Relaxed structures: P4/mbm Nb3B2(110) on P3112 V6C5(0001)

3 cells of Nb3B2(110) on 4 of V6C5(0001), with [1-10] along [1-100]; the film is strained by +2.9% and +0.3% in the plane and −0.7% along its normal. The learned potential PET-MAD placed the film on the substrate, for up to three pairs of terminations. DFT then relaxed up to 6 Å on each side of the interface, with the rest of the substrate held and the rest of the film rigid, and the same atoms of each slab alone.

The interface (36 B, 60 C, 54 Nb and 72 V atoms), relaxed in r2SCAN+rVV10:
222
Lattice="0 8.7895 0 -10.1492 0 0 0 0 40.32" pbc="T T F"
C -8.471 1.011 6.669
C -3.397 1.011 6.669
C -5.934 5.405 6.669
C -0.859 5.405 6.669
V -6.909 0.992 7.767
V -1.834 0.992 7.767
V -6.699 4.042 7.766
V -1.624 4.042 7.766
V -9.446 5.387 7.767
V -4.371 5.387 7.767
V -9.236 8.437 7.766
V -4.161 8.437 7.766
V -9.249 2.354 7.868
V -4.174 2.354 7.868
V -6.712 6.749 7.868
V -1.637 6.749 7.868
C -5.076 0.986 8.876
C -0.002 0.986 8.876
C -7.612 2.451 8.876
C -2.538 2.451 8.876
C -5.074 3.914 8.865
C 0 3.914 8.865
C -7.613 5.381 8.876
C -2.539 5.381 8.876
C -5.075 6.846 8.876
C 0 6.846 8.876
C -7.612 8.309 8.865
C -2.537 8.309 8.865
V -6.03 2.45 10.028
V -0.956 2.45 10.028
V -8.404 4.01 10.028
V -3.33 4.01 10.028
V -8.568 6.844 10.028
V -3.493 6.844 10.028
V -5.867 8.404 10.028
V -0.792 8.404 10.028
V -8.396 0.875 10.114
V -3.321 0.875 10.114
V -5.859 5.27 10.114
V -0.784 5.27 10.114
C -6.756 0.968 11.267
C -1.682 0.968 11.267
C -6.76 3.898 11.267
C -1.685 3.898 11.267
C -9.294 5.363 11.267
C -4.219 5.363 11.267
C -9.297 8.293 11.267
C -4.222 8.293 11.267
V -5.144 0.863 12.484
V -0.07 0.863 12.484
V -7.477 2.443 12.472
V -2.402 2.443 12.472
V -7.682 5.258 12.484
V -2.607 5.258 12.484
V -10.014 6.838 12.472
V -4.94 6.838 12.472
V -5.136 4.011 12.557
V -0.061 4.011 12.557
V -7.673 8.406 12.557
V -2.598 8.406 12.557
C -8.457 0.977 13.65
C -3.382 0.977 13.65
C -5.899 2.454 13.65
C -0.824 2.454 13.65
C -8.476 3.896 13.65
C -3.401 3.896 13.65
C -5.92 5.372 13.65
C -0.845 5.372 13.65
C -8.436 6.849 13.65
C -3.362 6.849 13.65
C -5.939 8.291 13.65
C -0.864 8.291 13.65
V -9.243 2.336 14.743
V -4.168 2.336 14.743
V -6.706 6.731 14.743
V -1.631 6.731 14.743
V -6.697 1.092 14.828
V -1.622 1.092 14.828
V -6.899 3.903 14.817
V -1.825 3.903 14.817
V -9.234 5.487 14.828
V -4.16 5.487 14.828
V -9.437 8.298 14.817
V -4.362 8.298 14.817
C -5.077 0.985 16.047
C -0.003 0.981 16.024
C -7.599 2.447 16.036
C -2.553 2.424 16.034
C -7.594 5.377 16.024
C -2.54 5.379 16.027
C -5.083 6.848 16.037
C -0.01 6.849 16.019
V -8.302 3.911 17.246
V -3.252 3.895 17.213
V -0.886 5.489 17.222
V -8.509 6.734 17.241
V -8.527 1.082 17.253
V -3.476 1.068 17.304
V -5.982 2.338 17.325
V -0.935 2.278 17.297
V -5.979 5.483 17.263
V -3.441 6.742 17.276
V -5.805 8.314 17.261
V -0.759 8.309 17.253
C -9.315 2.44 18.329
C -9.306 8.32 18.32
C -1.647 3.842 18.364
C -9.297 5.372 18.38
C -4.208 5.385 18.413
C -6.805 6.848 18.419
C -1.704 6.877 18.407
C -1.722 0.929 18.502
C -6.788 0.981 18.465
C -4.259 2.454 18.461
C -6.752 3.89 18.48
C -4.252 8.308 18.472
V -10.065 3.851 19.432
V -2.443 5.28 19.428
V -2.607 2.474 19.546
V -4.979 3.979 19.486
V -7.639 5.332 19.52
V -10.14 6.902 19.454
V -5.149 6.882 19.547
V -7.651 8.32 19.459
V -2.588 8.269 19.527
V -7.715 2.451 19.581
V -5.166 0.899 19.667
V -0.001 0.965 19.669
C -3.15 3.906 20.737
C -9.509 2.424 20.924
C -9.495 8.302 20.942
C -6.196 8.366 20.915
Nb -9.699 5.632 21.775
Nb -6.217 5.594 21.797
Nb -3.003 5.71 21.841
Nb -1.233 3.41 21.958
Nb -8.056 3.469 22.047
Nb -4.607 3.368 22.142
Nb -1.188 7.79 22.078
Nb -7.908 7.707 22.172
Nb -4.586 7.821 22.188
Nb -9.64 1.136 22.721
Nb -6.297 1.156 22.77
Nb -2.884 1.166 22.803
B -7.96 5.596 23.518
B -4.608 5.573 23.539
B -1.241 5.59 23.475
B -1.187 2.118 24.244
B -7.976 0.257 24.296
B -4.592 0.267 24.322
B -1.205 0.263 24.281
B -7.989 2.117 24.264
B -4.604 2.093 24.309
Nb -9.672 4.022 24.352
Nb -6.299 4.013 24.391
Nb -2.902 4.005 24.395
Nb -9.68 7.147 24.404
Nb -6.274 7.156 24.446
Nb -2.893 7.168 24.418
B -7.983 5.567 25.312
B -4.589 5.571 25.328
B -1.215 5.573 25.296
Nb -9.668 1.188 25.877
Nb -6.29 1.184 25.893
Nb -2.898 1.192 25.893
Nb -7.985 3.362 26.526
Nb -4.596 3.364 26.53
Nb -1.208 3.364 26.518
Nb -7.983 7.791 26.539
Nb -4.591 7.79 26.545
Nb -1.211 7.791 26.532
Nb -9.671 5.574 27.153
Nb -6.287 5.574 27.153
Nb -2.904 5.574 27.153
B -7.979 1.179 27.783
B -4.596 1.179 27.783
B -1.213 1.179 27.783
Nb -9.671 2.746 28.705
Nb -6.287 2.746 28.705
Nb -2.904 2.746 28.705
B -7.979 4.646 28.705
B -4.596 4.646 28.705
B -1.213 4.646 28.705
B -7.979 6.503 28.705
B -4.596 6.503 28.705
B -1.213 6.503 28.705
Nb -9.671 8.402 28.705
Nb -6.287 8.402 28.705
Nb -2.904 8.402 28.705
B -7.98 1.18 29.603
B -4.597 1.18 29.603
B -1.214 1.18 29.603
Nb -9.67 5.574 30.259
Nb -6.287 5.574 30.259
Nb -2.904 5.574 30.259
Nb -7.977 3.398 30.9
Nb -4.594 3.398 30.9
Nb -1.211 3.398 30.9
Nb -7.978 7.75 30.899
Nb -4.594 7.75 30.899
Nb -1.211 7.75 30.899
Nb -9.669 1.179 31.513
Nb -6.286 1.179 31.513
Nb -2.903 1.179 31.513
B -7.979 5.574 32.016
B -4.596 5.574 32.016
B -1.213 5.574 32.016
B -7.978 0.316 32.86
B -4.595 0.316 32.86
B -1.212 0.316 32.86
B -7.978 2.05 32.861
B -4.595 2.05 32.861
B -1.212 2.05 32.861
Nb -9.667 4.086 33.078
Nb -6.284 4.086 33.078
Nb -2.901 4.086 33.078
Nb -9.669 7.061 33.079
Nb -6.286 7.061 33.079
Nb -2.903 7.061 33.079
B -7.976 5.577 33.709
B -4.593 5.577 33.709
B -1.21 5.577 33.709

The strained slab of P4/mbm Nb3B2(110) alone (36 B and 54 Nb atoms), relaxed in r2SCAN+rVV10:
90
Lattice="0 8.7895 0 -10.1492 0 0 0 0 25.6" pbc="T T F"
Nb -9.679 5.562 6.825
Nb -6.296 5.562 6.825
Nb -2.913 5.562 6.825
Nb -7.987 3.43 7.168
Nb -4.604 3.43 7.168
Nb -1.221 3.43 7.168
Nb -7.987 7.694 7.168
Nb -4.604 7.694 7.168
Nb -1.221 7.694 7.168
Nb -9.679 1.167 7.955
Nb -6.296 1.167 7.955
Nb -2.913 1.167 7.955
B -7.987 5.562 8.525
B -4.604 5.562 8.525
B -1.221 5.562 8.525
B -7.987 0.223 9.371
B -4.604 0.223 9.371
B -1.221 0.223 9.371
B -7.987 2.111 9.371
B -4.604 2.111 9.371
B -1.221 2.111 9.371
Nb -9.679 3.993 9.419
Nb -6.296 3.993 9.419
Nb -2.913 3.993 9.419
Nb -9.679 7.131 9.419
Nb -6.296 7.131 9.419
Nb -2.913 7.131 9.419
B -7.987 5.562 10.359
B -4.604 5.562 10.359
B -1.221 5.562 10.359
Nb -9.679 1.167 10.964
Nb -6.296 1.167 10.964
Nb -2.913 1.167 10.964
Nb -7.987 3.349 11.586
Nb -4.604 3.349 11.586
Nb -1.221 3.349 11.586
Nb -7.987 7.775 11.586
Nb -4.604 7.775 11.586
Nb -1.221 7.775 11.586
Nb -9.679 5.562 12.207
Nb -6.296 5.562 12.207
Nb -2.913 5.562 12.207
B -7.987 1.167 12.836
B -4.604 1.167 12.836
B -1.221 1.167 12.836
Nb -9.679 2.733 13.759
Nb -6.296 2.733 13.759
Nb -2.913 2.733 13.759
B -7.988 4.633 13.759
B -4.605 4.633 13.759
B -1.222 4.633 13.759
B -7.988 6.49 13.759
B -4.604 6.49 13.759
B -1.221 6.49 13.759
Nb -9.679 8.39 13.759
Nb -6.296 8.39 13.759
Nb -2.913 8.39 13.759
B -7.988 1.167 14.657
B -4.605 1.167 14.657
B -1.222 1.167 14.657
Nb -9.678 5.562 15.312
Nb -6.295 5.562 15.312
Nb -2.912 5.562 15.312
Nb -7.986 3.386 15.954
Nb -4.603 3.386 15.954
Nb -1.22 3.386 15.954
Nb -7.986 7.738 15.953
Nb -4.603 7.738 15.953
Nb -1.22 7.738 15.953
Nb -9.677 1.167 16.567
Nb -6.294 1.167 16.567
Nb -2.911 1.167 16.567
B -7.988 5.561 17.07
B -4.605 5.561 17.07
B -1.222 5.561 17.07
B -7.987 0.303 17.914
B -4.604 0.303 17.914
B -1.22 0.303 17.914
B -7.986 2.038 17.915
B -4.603 2.038 17.915
B -1.22 2.038 17.915
Nb -9.675 4.074 18.132
Nb -6.292 4.074 18.132
Nb -2.909 4.074 18.132
Nb -9.678 7.049 18.133
Nb -6.294 7.049 18.133
Nb -2.911 7.049 18.133
B -7.984 5.564 18.763
B -4.601 5.564 18.763
B -1.218 5.564 18.763

The interface (36 B, 60 C, 54 Nb and 72 V atoms), relaxed in r2SCAN+rVV10:
222
Lattice="0 8.7895 0 -10.1492 0 0 0 0 40.32" pbc="T T F"
C -8.471 1.011 6.918
C -3.397 1.011 6.918
C -5.934 5.405 6.918
C -0.859 5.405 6.918
V -6.909 0.992 8.017
V -1.834 0.992 8.017
V -6.699 4.042 8.015
V -1.624 4.042 8.015
V -9.446 5.387 8.017
V -4.371 5.387 8.017
V -9.236 8.437 8.015
V -4.161 8.437 8.015
V -9.249 2.354 8.118
V -4.174 2.354 8.118
V -6.712 6.749 8.118
V -1.637 6.749 8.118
C -5.076 0.986 9.126
C -0.002 0.986 9.126
C -7.612 2.451 9.126
C -2.538 2.451 9.126
C -5.074 3.914 9.115
C 0 3.914 9.115
C -7.613 5.381 9.126
C -2.539 5.381 9.126
C -5.075 6.846 9.126
C 0 6.846 9.126
C -7.612 8.309 9.115
C -2.537 8.309 9.115
V -6.03 2.45 10.277
V -0.956 2.45 10.277
V -8.404 4.01 10.277
V -3.33 4.01 10.277
V -8.568 6.844 10.277
V -3.493 6.844 10.277
V -5.867 8.404 10.277
V -0.792 8.404 10.277
V -8.396 0.875 10.363
V -3.321 0.875 10.363
V -5.859 5.27 10.363
V -0.784 5.27 10.363
C -6.756 0.968 11.516
C -1.682 0.968 11.516
C -6.76 3.898 11.517
C -1.685 3.898 11.517
C -9.294 5.363 11.516
C -4.219 5.363 11.516
C -9.297 8.293 11.517
C -4.222 8.293 11.517
V -5.144 0.863 12.734
V -0.07 0.863 12.734
V -7.477 2.443 12.722
V -2.402 2.443 12.722
V -7.682 5.258 12.734
V -2.607 5.258 12.734
V -10.014 6.838 12.722
V -4.94 6.838 12.722
V -5.136 4.011 12.807
V -0.061 4.011 12.807
V -7.673 8.406 12.807
V -2.598 8.406 12.807
C -8.457 0.977 13.9
C -3.382 0.977 13.9
C -5.899 2.454 13.9
C -0.824 2.454 13.9
C -8.476 3.896 13.9
C -3.401 3.896 13.9
C -5.92 5.372 13.9
C -0.845 5.372 13.9
C -8.436 6.849 13.9
C -3.362 6.849 13.9
C -5.939 8.291 13.9
C -0.864 8.291 13.9
V -9.243 2.336 14.993
V -4.168 2.336 14.993
V -6.706 6.731 14.993
V -1.631 6.731 14.993
V -6.697 1.092 15.078
V -1.622 1.092 15.078
V -6.899 3.903 15.066
V -1.825 3.903 15.066
V -9.234 5.487 15.078
V -4.16 5.487 15.078
V -9.437 8.298 15.066
V -4.362 8.298 15.066
C -5.074 0.984 16.261
C 0 0.983 16.292
C -7.644 2.452 16.273
C -2.526 2.453 16.283
C -7.62 5.396 16.278
C -2.518 5.374 16.296
C 0 6.824 16.291
C -5.066 6.854 16.276
V -8.54 1.121 17.532
V -3.433 1.064 17.476
V -6.01 2.333 17.46
V -8.378 3.938 17.496
V -3.207 3.91 17.519
V -5.998 5.537 17.491
V -3.443 6.711 17.534
V -5.777 8.318 17.505
V -0.685 8.278 17.495
V -0.91 2.333 17.557
V -0.899 5.443 17.564
V -8.543 6.708 17.566
C -1.698 0.93 18.632
C -6.772 1.001 18.638
C -4.248 2.439 18.564
C -6.771 3.966 18.553
C -6.771 6.936 18.587
C -9.329 2.47 18.7
C -4.235 5.395 18.682
C -1.688 6.767 18.706
C -9.275 8.281 18.687
C -4.213 8.306 18.667
C -1.713 3.892 18.778
C -9.295 5.35 18.76
V -5.068 3.882 19.504
V -2.477 8.246 19.599
V -5.072 1.011 19.731
V -7.578 8.382 19.745
V -0.065 0.902 19.812
V -2.612 2.367 19.817
V -7.617 2.576 19.751
V -0.003 3.901 19.811
V -7.48 5.424 19.826
V -0.066 6.828 19.87
V -5.101 6.91 19.867
V -2.67 5.249 20.067
C -8.105 4.085 21.02
C -0.968 8.075 21.026
C -3.969 3.726 21.097
C -6.565 6.89 21.151
B -7.633 1.315 21.436
B -0.902 1.94 21.432
B -4.127 1.92 21.47
B -0.848 5.152 21.945
B -4.052 6.818 21.987
Nb -6.045 3.083 22.083
B -4.134 5.029 22.093
B -7.722 6.854 22.127
B -0.832 6.925 22.141
Nb -2.514 0.24 22.185
Nb -5.914 8.738 22.162
Nb -9.368 0.015 22.26
Nb -9.272 3.012 22.323
B -7.777 4.972 22.253
Nb -2.396 3.255 22.409
B -7.582 1.494 23.187
B -4.237 1.633 23.205
B -0.85 1.615 23.231
Nb -5.901 5.924 23.695
Nb -9.283 6.002 23.748
Nb -2.507 6.014 23.709
Nb -4.207 8.158 24.3
Nb -7.574 3.766 24.394
Nb -4.248 3.817 24.389
Nb -0.775 3.828 24.439
Nb -7.588 8.147 24.365
Nb -0.852 8.187 24.385
Nb -9.284 1.573 25.035
Nb -5.9 1.571 24.992
Nb -2.524 1.606 25.025
B -7.588 5.975 25.613
B -4.215 5.99 25.596
B -0.834 6 25.627
B -7.583 0.644 26.546
B -4.213 0.65 26.527
B -7.586 2.505 26.547
B -4.213 2.518 26.538
Nb -9.275 4.428 26.549
Nb -5.899 4.419 26.545
Nb -2.519 4.43 26.544
Nb -9.288 7.543 26.549
Nb -5.898 7.536 26.527
Nb -2.528 7.55 26.529
B -0.83 0.659 26.554
B -0.828 2.517 26.56
B -7.593 5.985 27.468
B -4.21 5.985 27.468
B -0.827 5.985 27.468
Nb -9.284 1.59 28.097
Nb -5.901 1.59 28.097
Nb -2.518 1.59 28.097
Nb -7.593 3.791 28.71
Nb -4.21 3.791 28.71
Nb -0.827 3.791 28.71
Nb -7.592 8.178 28.71
Nb -4.209 8.178 28.71
Nb -0.826 8.178 28.71
Nb -9.285 5.986 29.332
Nb -5.902 5.986 29.332
Nb -2.518 5.986 29.332
B -7.593 1.59 29.942
B -4.21 1.59 29.942
B -0.827 1.59 29.942
Nb -9.283 0.024 30.864
Nb -5.9 0.024 30.864
Nb -2.517 0.024 30.864
Nb -9.283 3.158 30.862
Nb -5.9 3.158 30.862
Nb -2.517 3.158 30.862
B -7.594 5.047 30.911
B -4.211 5.047 30.911
B -0.828 5.047 30.911
B -7.594 6.922 30.911
B -4.211 6.922 30.911
B -0.828 6.922 30.911
B -7.593 1.591 31.774
B -4.21 1.591 31.774
B -0.827 1.591 31.774
Nb -9.286 5.986 32.32
Nb -5.902 5.986 32.32
Nb -2.519 5.986 32.32
Nb -7.592 3.762 33.122
Nb -4.209 3.762 33.122
Nb -0.826 3.762 33.122
Nb -7.593 8.218 33.125
Nb -4.21 8.218 33.125
Nb -0.827 8.218 33.125
Nb -9.282 1.593 33.469
Nb -5.899 1.593 33.469
Nb -2.516 1.593 33.469

The strained slab of P4/mbm Nb3B2(110) alone (36 B and 54 Nb atoms), relaxed in r2SCAN+rVV10:
90
Lattice="0 8.7895 0 -10.1492 0 0 0 0 25.6" pbc="T T F"
B -7.58 1.609 6.825
B -4.197 1.609 6.825
B -0.814 1.609 6.825
Nb -9.272 0.136 7.494
Nb -5.889 0.136 7.494
Nb -2.506 0.136 7.494
Nb -9.272 3.082 7.494
Nb -5.889 3.082 7.494
Nb -2.506 3.082 7.494
B -7.58 5.152 7.685
B -4.197 5.152 7.685
B -0.814 5.152 7.685
B -7.58 6.855 7.685
B -4.197 6.855 7.685
B -0.814 6.855 7.685
B -7.58 1.609 8.546
B -4.197 1.609 8.546
B -0.814 1.609 8.546
Nb -9.272 6.004 8.997
Nb -5.889 6.004 8.997
Nb -2.506 6.004 8.997
Nb -7.58 3.795 9.641
Nb -4.197 3.795 9.641
Nb -0.814 3.795 9.641
Nb -7.58 8.213 9.641
Nb -4.197 8.213 9.641
Nb -0.814 8.213 9.641
Nb -9.272 1.609 10.299
Nb -5.889 1.609 10.299
Nb -2.506 1.609 10.299
B -7.58 6.004 10.944
B -4.197 6.004 10.944
B -0.814 6.004 10.944
B -7.58 0.678 11.835
B -4.197 0.678 11.835
B -0.814 0.678 11.835
B -7.58 2.54 11.835
B -4.197 2.54 11.835
B -0.814 2.54 11.835
Nb -9.272 4.438 11.828
Nb -5.889 4.438 11.828
Nb -2.506 4.438 11.828
Nb -9.272 7.57 11.829
Nb -5.889 7.57 11.829
Nb -2.506 7.57 11.829
B -7.581 6.004 12.759
B -4.198 6.004 12.759
B -0.815 6.004 12.759
Nb -9.272 1.609 13.388
Nb -5.889 1.609 13.388
Nb -2.506 1.609 13.388
Nb -7.58 3.81 14
Nb -4.197 3.81 14
Nb -0.814 3.81 14
Nb -7.58 8.198 14.001
Nb -4.197 8.198 14.001
Nb -0.814 8.198 14.001
Nb -9.272 6.005 14.622
Nb -5.889 6.005 14.622
Nb -2.506 6.005 14.622
B -7.581 1.609 15.233
B -4.198 1.609 15.233
B -0.815 1.609 15.233
Nb -9.271 0.043 16.155
Nb -5.888 0.043 16.155
Nb -2.505 0.043 16.155
Nb -9.27 3.177 16.153
Nb -5.887 3.177 16.153
Nb -2.504 3.177 16.153
B -7.582 5.066 16.202
B -4.199 5.066 16.202
B -0.816 5.066 16.202
B -7.581 6.941 16.201
B -4.198 6.941 16.201
B -0.815 6.941 16.201
B -7.58 1.61 17.064
B -4.197 1.61 17.064
B -0.814 1.61 17.064
Nb -9.273 6.005 17.611
Nb -5.89 6.005 17.611
Nb -2.507 6.005 17.611
Nb -7.58 3.781 18.413
Nb -4.197 3.781 18.413
Nb -0.813 3.781 18.413
Nb -7.58 8.237 18.415
Nb -4.197 8.237 18.415
Nb -0.814 8.237 18.415
Nb -9.27 1.613 18.759
Nb -5.887 1.613 18.759
Nb -2.504 1.613 18.759

The interface (36 B, 60 C, 54 Nb and 72 V atoms), relaxed in r2SCAN+rVV10:
222
Lattice="0 8.7895 0 -10.1492 0 0 0 0 40.96" pbc="T T F"
C -8.471 1.011 6.692
C -3.397 1.011 6.692
C -5.934 5.405 6.692
C -0.859 5.405 6.692
V -6.909 0.992 7.791
V -1.834 0.992 7.791
V -6.699 4.042 7.789
V -1.624 4.042 7.789
V -9.446 5.387 7.791
V -4.371 5.387 7.791
V -9.236 8.437 7.789
V -4.161 8.437 7.789
V -9.249 2.354 7.892
V -4.174 2.354 7.892
V -6.712 6.749 7.892
V -1.637 6.749 7.892
C -5.076 0.986 8.9
C -0.002 0.986 8.9
C -7.612 2.451 8.9
C -2.538 2.451 8.9
C -5.074 3.914 8.889
C 0 3.914 8.889
C -7.613 5.381 8.9
C -2.539 5.381 8.9
C -5.075 6.846 8.9
C 0 6.846 8.9
C -7.612 8.309 8.889
C -2.537 8.309 8.889
V -8.396 0.875 10.137
V -3.321 0.875 10.137
V -6.03 2.45 10.052
V -0.956 2.45 10.052
V -8.404 4.01 10.051
V -3.33 4.01 10.051
V -5.859 5.27 10.137
V -0.784 5.27 10.137
V -8.568 6.844 10.052
V -3.493 6.844 10.052
V -5.867 8.404 10.051
V -0.792 8.404 10.051
C -6.756 0.968 11.29
C -1.682 0.968 11.29
C -6.76 3.898 11.291
C -1.685 3.898 11.291
C -9.294 5.363 11.29
C -4.219 5.363 11.29
C -9.297 8.293 11.291
C -4.222 8.293 11.291
V -5.144 0.863 12.508
V -0.07 0.863 12.508
V -7.477 2.443 12.496
V -2.402 2.443 12.496
V -7.682 5.258 12.508
V -2.607 5.258 12.508
V -10.014 6.838 12.496
V -4.94 6.838 12.496
V -5.136 4.011 12.581
V -0.061 4.011 12.581
V -7.673 8.406 12.581
V -2.598 8.406 12.581
C -8.457 0.977 13.674
C -3.382 0.977 13.674
C -5.899 2.454 13.674
C -0.824 2.454 13.674
C -8.476 3.896 13.674
C -3.401 3.896 13.674
C -5.92 5.372 13.674
C -0.845 5.372 13.674
C -8.436 6.849 13.674
C -3.362 6.849 13.674
C -5.939 8.291 13.674
C -0.864 8.291 13.674
V -9.243 2.336 14.767
V -4.168 2.336 14.767
V -6.899 3.903 14.841
V -1.825 3.903 14.841
V -6.706 6.731 14.767
V -1.631 6.731 14.767
V -9.437 8.298 14.841
V -4.362 8.298 14.841
V -6.697 1.092 14.852
V -1.622 1.092 14.852
V -9.234 5.487 14.852
V -4.16 5.487 14.852
C -10.145 0.992 16.031
C -5.097 0.98 16.046
C -2.565 2.464 16.036
C -7.611 2.474 16.056
C -7.606 5.38 16.067
C -2.523 5.38 16.072
C -5.074 6.82 16.07
C 0 6.82 16.055
V -8.517 1.106 17.247
V -3.471 1.09 17.228
V -0.916 2.387 17.217
V -0.73 8.282 17.204
V -5.986 2.347 17.308
V -8.319 3.925 17.311
V -3.275 3.931 17.289
V -5.986 5.448 17.313
V -8.53 6.711 17.33
V -5.802 8.276 17.253
V -0.899 5.482 17.353
V -3.451 6.674 17.359
C -1.767 0.97 18.287
C -6.761 0.992 18.42
C -9.318 2.511 18.387
C -4.271 2.468 18.433
C -1.651 3.943 18.442
C -4.215 8.238 18.412
C -9.287 8.317 18.378
C -6.765 3.913 18.546
C -6.804 6.823 18.46
C -1.683 6.806 18.506
C -4.218 5.327 18.571
C -9.312 5.377 18.6
V -0.103 0.978 19.312
V -2.573 2.509 19.429
V -2.471 8.304 19.434
V -5.029 0.872 19.523
V -5.073 3.865 19.53
V 0 3.856 19.517
V -7.548 8.375 19.466
V -7.7 2.464 19.61
V -7.632 5.382 19.621
V -5.15 6.862 19.585
V -0.013 7.024 19.621
V -2.543 5.21 19.776
C -0.837 8.636 20.696
C -5.93 8.239 20.8
C -2.57 3.467 21.231
C -8.328 3.012 21.533
Nb -9.285 1.01 21.608
Nb -2.362 1.187 21.572
Nb -6.203 1.428 21.631
Nb -7.474 7.566 22.221
Nb -4.281 7.781 22.177
Nb -0.879 7.456 22.372
B -9.246 3.159 22.771
B -2.516 3.22 22.773
B -5.796 3.233 23.011
Nb -7.533 4.75 23.511
Nb -4.247 4.837 23.611
Nb -0.788 4.793 23.634
Nb -4.224 1.694 23.742
B -9.263 6.691 23.741
B -5.876 6.768 23.715
B -2.599 6.766 23.736
B -9.273 8.488 23.651
B -2.518 8.582 23.666
Nb -7.602 1.644 23.799
Nb -0.799 1.638 23.772
B -5.901 8.61 23.753
B -2.525 3.328 24.543
B -9.242 3.304 24.577
B -5.873 3.322 24.721
Nb -7.588 7.636 25.254
Nb -0.815 7.644 25.301
Nb -4.207 7.669 25.263
Nb -9.264 5.443 25.819
Nb -5.881 5.48 25.827
Nb -2.504 5.464 25.812
Nb -9.274 1.063 25.876
Nb -5.883 1.073 25.893
Nb -2.512 1.081 25.861
Nb -7.574 3.29 26.492
Nb -4.193 3.291 26.485
Nb -0.811 3.287 26.468
B -9.268 7.651 27.122
B -5.892 7.658 27.128
B -2.511 7.658 27.122
Nb -7.579 0.453 28.033
Nb -4.196 0.453 28.033
Nb -0.813 0.453 28.033
B -9.271 2.353 28.032
B -5.888 2.353 28.032
B -2.505 2.353 28.032
B -9.271 4.21 28.032
B -5.888 4.21 28.032
B -2.505 4.21 28.032
Nb -7.579 6.11 28.033
Nb -4.196 6.11 28.033
Nb -0.813 6.11 28.033
B -9.271 7.677 28.955
B -5.888 7.677 28.955
B -2.505 7.677 28.955
Nb -7.579 3.295 29.569
Nb -4.196 3.295 29.569
Nb -0.813 3.295 29.569
Nb -9.271 1.081 30.167
Nb -5.888 1.081 30.167
Nb -2.505 1.081 30.167
Nb -9.27 5.473 30.251
Nb -5.887 5.473 30.251
Nb -2.504 5.473 30.251
Nb -7.579 7.683 30.815
Nb -4.196 7.683 30.815
Nb -0.813 7.683 30.815
B -9.27 3.302 31.378
B -5.887 3.302 31.378
B -2.504 3.302 31.378
Nb -7.577 1.685 32.291
Nb -4.194 1.685 32.291
Nb -0.811 1.685 32.291
Nb -7.577 4.726 32.434
Nb -4.194 4.726 32.434
Nb -0.811 4.726 32.434
B -9.271 6.786 32.37
B -5.888 6.786 32.37
B -2.505 6.786 32.37
B -9.271 8.62 32.353
B -5.888 8.62 32.353
B -2.505 8.62 32.353
B -9.27 3.181 33.101
B -5.887 3.181 33.101
B -2.504 3.181 33.101
Nb -7.579 7.779 33.769
Nb -4.196 7.779 33.769
Nb -0.813 7.779 33.769
Nb -9.27 1.1 34.396
Nb -5.887 1.1 34.396
Nb -2.504 1.1 34.396

The strained slab of P4/mbm Nb3B2(110) alone (36 B and 54 Nb atoms), relaxed in r2SCAN+rVV10:
90
Lattice="0 8.7895 0 -10.1492 0 0 0 0 25.92" pbc="T T F"
Nb -9.297 1.037 6.538
Nb -5.914 1.037 6.538
Nb -2.53 1.037 6.538
Nb -7.605 7.78 7.19
Nb -4.222 7.78 7.19
Nb -0.839 7.78 7.19
B -9.297 3.164 7.91
B -5.914 3.164 7.91
B -2.531 3.164 7.91
Nb -7.605 4.718 8.566
Nb -4.222 4.718 8.566
Nb -0.839 4.718 8.566
B -9.297 6.76 8.568
B -5.914 6.76 8.568
B -2.531 6.76 8.568
B -9.297 8.608 8.605
B -5.914 8.608 8.605
B -2.531 8.608 8.605
Nb -7.605 1.677 8.655
Nb -4.222 1.677 8.655
Nb -0.839 1.677 8.655
B -9.297 3.269 9.639
B -5.914 3.269 9.639
B -2.531 3.269 9.639
Nb -7.605 7.661 10.175
Nb -4.222 7.661 10.175
Nb -0.839 7.661 10.175
Nb -9.297 5.477 10.728
Nb -5.914 5.477 10.728
Nb -2.531 5.477 10.728
Nb -9.297 1.06 10.81
Nb -5.914 1.06 10.81
Nb -2.531 1.06 10.81
Nb -7.605 3.289 11.429
Nb -4.222 3.289 11.429
Nb -0.839 3.288 11.429
B -9.297 7.652 12.044
B -5.914 7.652 12.044
B -2.531 7.652 12.044
Nb -7.605 0.452 12.96
Nb -4.222 0.452 12.96
Nb -0.839 0.452 12.96
B -9.297 2.352 12.96
B -5.914 2.352 12.96
B -2.531 2.352 12.96
B -9.297 4.209 12.96
B -5.914 4.209 12.96
B -2.531 4.209 12.96
Nb -7.605 6.109 12.96
Nb -4.222 6.109 12.96
Nb -0.839 6.109 12.96
B -9.297 7.675 13.882
B -5.914 7.675 13.882
B -2.531 7.675 13.882
Nb -7.605 3.293 14.496
Nb -4.222 3.293 14.496
Nb -0.839 3.293 14.496
Nb -9.297 1.08 15.094
Nb -5.914 1.08 15.094
Nb -2.53 1.08 15.094
Nb -9.296 5.472 15.178
Nb -5.913 5.472 15.178
Nb -2.53 5.472 15.178
Nb -7.605 7.682 15.742
Nb -4.222 7.682 15.742
Nb -0.839 7.682 15.742
B -9.296 3.301 16.305
B -5.913 3.301 16.305
B -2.53 3.301 16.305
Nb -7.603 1.683 17.218
Nb -4.22 1.683 17.218
Nb -0.837 1.683 17.218
B -9.297 6.784 17.297
B -5.914 6.784 17.297
B -2.531 6.784 17.297
B -9.297 8.619 17.28
B -5.915 8.619 17.28
B -2.531 8.619 17.28
Nb -7.603 4.725 17.361
Nb -4.22 4.725 17.361
Nb -0.837 4.725 17.361
B -9.296 3.179 18.028
B -5.913 3.179 18.028
B -2.53 3.179 18.028
Nb -7.605 7.777 18.696
Nb -4.222 7.777 18.696
Nb -0.839 7.777 18.696
Nb -9.296 1.099 19.323
Nb -5.913 1.099 19.323
Nb -2.53 1.099 19.323
